Relaxed point defects in Y4MgAg3 (Pmmm)

Each is one defect in a periodic cell, named by the atoms that it adds and removes. Nearby atoms may have rearranged, and its site needn't be the most stable one. Unless it was free, the lattice is the bulk crystal's, which may come from another functional.

One Y vacancy (Ag18Mg6Y23), relaxed in r2SCAN:
47
Lattice="0 -10.3604 0 11.0409 0 0 0 5.1802 10.3315" pbc="T T T"
Mg 1.777 -7.77 0
Mg 5.52 -7.77 0
Mg 9.264 -7.77 0
Mg 1.777 -2.59 0
Mg 5.52 -2.59 0
Mg 9.264 -2.59 0
Y 3.697 -5.18 0.059
Y 7.344 -5.18 0.059
Y 0 -5.18 0.175
Ag 1.967 0 2.277
Ag 9.074 0 2.277
Ag 5.52 -5.18 2.508
Ag 5.52 0 2.532
Ag 1.815 -5.18 2.593
Ag 9.226 -5.18 2.593
Y 3.686 -7.766 2.664
Y 7.355 -7.766 2.664
Y 3.686 -2.594 2.664
Y 7.355 -2.594 2.664
Y 0 -8.036 2.863
Y 0 -2.324 2.863
Ag 1.987 -7.554 5.166
Ag 9.054 -7.554 5.166
Y 0 -5.18 5.166
Y 3.773 -5.18 5.166
Y 7.268 -5.18 5.166
Ag 1.987 -2.807 5.166
Ag 9.054 -2.807 5.166
Ag 5.52 -2.367 5.166
Y 3.419 0 5.166
Y 7.622 0 5.166
Ag 5.52 2.367 5.166
Y 0 -2.324 7.468
Y 0 2.324 7.468
Ag 1.815 -5.18 7.739
Ag 9.226 -5.18 7.739
Y 3.686 -2.594 7.667
Y 7.355 -2.594 7.667
Y 3.686 2.594 7.667
Y 7.355 2.594 7.667
Ag 5.52 -5.18 7.823
Ag 5.52 0 7.8
Ag 1.967 0 8.055
Ag 9.074 0 8.055
Y 0 -5.18 10.156
Y 3.697 -5.18 10.273
Y 7.344 -5.18 10.273

One Mg vacancy (Ag18Mg5Y24), relaxed in r2SCAN:
47
Lattice="0 -10.3604 0 11.0409 0 0 0 5.1802 10.3315" pbc="T T T"
Y 0.07 -10.244 0
Y 3.61 -10.244 0
Mg 5.634 -7.77 0
Mg 9.087 -7.77 0
Y 0.07 -5.296 0
Y 3.61 -5.296 0
Y 7.361 -5.11 0
Mg 1.84 -2.59 0
Mg 5.444 -2.59 0
Mg 9.277 -2.59 0
Y 7.361 -0.07 0
Ag 5.506 -5.202 2.463
Ag 9.216 -5.202 2.463
Ag 5.506 0.022 2.463
Ag 9.216 0.022 2.463
Y 0.049 -7.77 2.635
Y 3.631 -7.77 2.635
Ag 1.84 -5.088 2.571
Ag 1.84 -0.092 2.571
Y 7.361 -7.77 2.711
Y 3.696 -2.59 2.673
Y 7.361 -2.59 2.699
Y 11.025 -2.59 2.673
Ag 5.478 -7.77 5.131
Ag 9.243 -7.77 5.131
Ag 1.84 -2.59 5.124
Y -0.001 -5.18 5.166
Y 3.681 -5.18 5.166
Y 7.361 -5.18 5.166
Ag 5.478 -2.59 5.2
Ag 9.243 -2.59 5.2
Y -0.001 0 5.166
Y 3.681 0 5.166
Y 7.361 0 5.166
Ag 1.84 2.59 5.208
Y 7.361 -2.59 7.621
Y 7.361 2.59 7.633
Y 0.049 -2.59 7.697
Y 3.631 -2.59 7.697
Y 3.696 2.59 7.659
Y 11.025 2.59 7.659
Ag 1.84 -5.272 7.76
Ag 1.84 0.092 7.76
Ag 5.506 -5.159 7.868
Ag 9.216 -5.159 7.868
Ag 5.506 -0.022 7.868
Ag 9.216 -0.022 7.868

One Ag vacancy (Ag17Mg6Y24), relaxed in r2SCAN:
47
Lattice="0 -10.3604 0 11.0409 0 0 0 5.1802 10.3315" pbc="T T T"
Mg 1.84 -7.77 0.01
Mg 5.5 -7.77 0.036
Mg 9.221 -7.77 0.036
Y 0.006 -5.18 0
Y 3.674 -5.18 0
Y 7.361 -5.18 0
Y 0.006 0 0
Y 3.674 0 0
Y 7.361 0 0
Ag 1.84 -5.166 2.495
Ag 5.514 -5.195 2.492
Ag 9.207 -5.195 2.492
Ag 1.84 -0.014 2.495
Ag 5.514 0.015 2.492
Ag 9.207 0.015 2.492
Y 0.035 -7.77 2.739
Y 3.645 -7.77 2.739
Y 7.361 -7.77 2.683
Y 0.002 -2.59 2.675
Y 3.679 -2.59 2.675
Y 7.361 -2.59 2.662
Y 0.01 -5.177 5.166
Y 3.671 -5.177 5.166
Y 7.361 -5.171 5.166
Ag 1.84 -2.59 5.166
Ag 5.511 -2.59 5.166
Ag 9.21 -2.59 5.166
Y 0.01 -0.004 5.166
Y 3.671 -0.004 5.166
Y 7.361 -0.009 5.166
Ag 5.547 2.59 5.166
Ag 9.174 2.59 5.166
Y 0.035 2.59 7.592
Y 3.645 2.59 7.592
Y 7.361 2.59 7.648
Y 0.002 -2.59 7.656
Y 3.679 -2.59 7.656
Y 7.361 -2.59 7.67
Ag 1.84 -5.166 7.837
Ag 5.514 -5.195 7.84
Ag 9.207 -5.195 7.84
Ag 1.84 -0.014 7.837
Ag 5.514 0.015 7.84
Ag 9.207 0.015 7.84
Mg 1.84 2.59 10.321
Mg 5.5 2.59 10.296
Mg 9.221 2.59 10.296
